Relaxed crystal structures

LiMgZr (P4/nmm), relaxed in r2SCAN:
{"group": "P4/nmm", "origin": 2, "cell": {"a": 3.109, "c": 13.521}, "sites": [["Li", "2c", 0.25, 0.25, 0.0736], ["Mg", "2c", 0.25, 0.25, 0.7674], ["Zr", "2c", 0.25, 0.25, 0.4176]]}

MgZr4C3 (R-3m), relaxed in r2SCAN:
{"group": "R-3m", "cell": {"a": 3.342, "c": 39.792}, "sites": [["Mg", "3a", 0, 0, 0], ["Zr", "6c", 0, 0, 0.1338], ["Zr", "6c", 0, 0, 0.4011], ["C", "3b", 0, 0, 0.5], ["C", "6c", 0, 0, 0.2367]]}

MgZr2Cu (P4mm), relaxed in r2SCAN:
{"group": "P4mm", "cell": {"a": 3.16, "c": 7.981}, "sites": [["Mg", "1a", 0, 0, 0], ["Zr", "1a", 0, 0, 0.4166], ["Zr", "1b", 0.5, 0.5, 0.6918], ["Cu", "1b", 0.5, 0.5, 0.1991]]}

MgZr2Cu (P4/mmm), relaxed in r2SCAN:
{"group": "P4/mmm", "cell": {"a": 3.217, "c": 7.752}, "sites": [["Cu", "1a", 0, 0, 0], ["Mg", "1b", 0, 0, 0.5], ["Zr", "2h", 0.5, 0.5, 0.2141]]}

LiMgZr (P-3m1), relaxed in r2SCAN:
{"group": "P-3m1", "cell": {"a": 3.171, "c": 15.668}, "sites": [["Zr", "2d", "1/3", "2/3", 0.0803], ["Mg", "2d", "1/3", "2/3", 0.7472], ["Li", "2d", "1/3", "2/3", 0.4171]]}
